Relaxed point defects in Zr5NbC5 (C2/m)

Each is one defect in a periodic cell, named by the atoms that it adds and removes. Nearby atoms may have rearranged, and its site needn't be the most stable one. Unless it was free, the lattice is the bulk crystal's, which may come from another functional.

N in place of one C atom (C29NNb6Zr30), relaxed in PBEsol:
66
Lattice="-3.0843 6.935 -6.2135 -3.0843 -6.935 -6.2135 -4.1465 0 12.4273" pbc="T T T"
Zr -5.131 -2.304 -10.289
Zr -5.131 2.304 -10.289
Zr -6.087 -2.312 -7.277
C -6.203 0 -7.276
Zr -6.087 2.312 -7.277
Zr -3.085 -2.304 -6.215
Zr -8.242 0 -6.209
Zr -3.085 2.304 -6.215
C -5.124 -2.311 -5.155
C -5.124 2.311 -5.155
Zr -5.241 0 -5.149
Zr -7.208 -2.311 -4.077
C -2.071 -2.317 -4.126
C -7.228 0 -4.123
Zr -2.046 0 -4.072
Zr -7.208 2.311 -4.077
C -2.071 2.317 -4.126
C -4.119 -4.633 -3.107
Nb -4.12 -2.308 -3.106
C -4.12 0 -3.106
Nb -4.12 2.308 -3.106
C -4.119 4.633 -3.107
C -6.171 -2.311 -2.089
Zr -6.192 0 -2.137
C -6.171 2.311 -2.089
Zr -8.16 -2.312 -1.068
C -3.116 -2.312 -1.059
C -8.279 0 -1.05
Zr -2.994 0 -1.064
Zr -8.16 2.312 -1.068
C -3.116 2.312 -1.059
Zr -5.157 -2.309 -0.001
Zr -10.309 0 0.008
Zr -5.157 2.309 -0.001
C -7.204 -2.305 1.06
Zr -2.155 -2.312 1.067
Zr -7.32 0 1.066
C -2.034 0 1.065
C -7.204 2.305 1.06
Zr -2.155 2.312 1.067
C -4.144 -2.312 2.088
N -9.264 0 2.092
Zr -4.125 0 2.134
C -4.144 2.312 2.088
C -6.195 -4.621 3.106
Nb -6.193 -2.313 3.104
C -6.2 0 3.103
Nb -1.067 0 3.127
Nb -6.193 2.313 3.104
C -6.195 4.621 3.106
C -8.25 -2.305 4.119
Zr -3.109 -2.315 4.076
Zr -8.273 0 4.058
C -3.072 0 4.12
C -8.25 2.305 4.119
Zr -3.109 2.315 4.076
Zr -5.071 0 5.143
C -5.191 -2.312 5.154
C -5.191 2.312 5.154
Zr -4.232 -2.314 7.279
C -4.115 0 7.273
Zr -4.232 2.314 7.279
Nb -3.111 0 9.321
Zr -5.182 -2.315 10.289
C -5.156 0 10.348
Zr -5.182 2.315 10.289
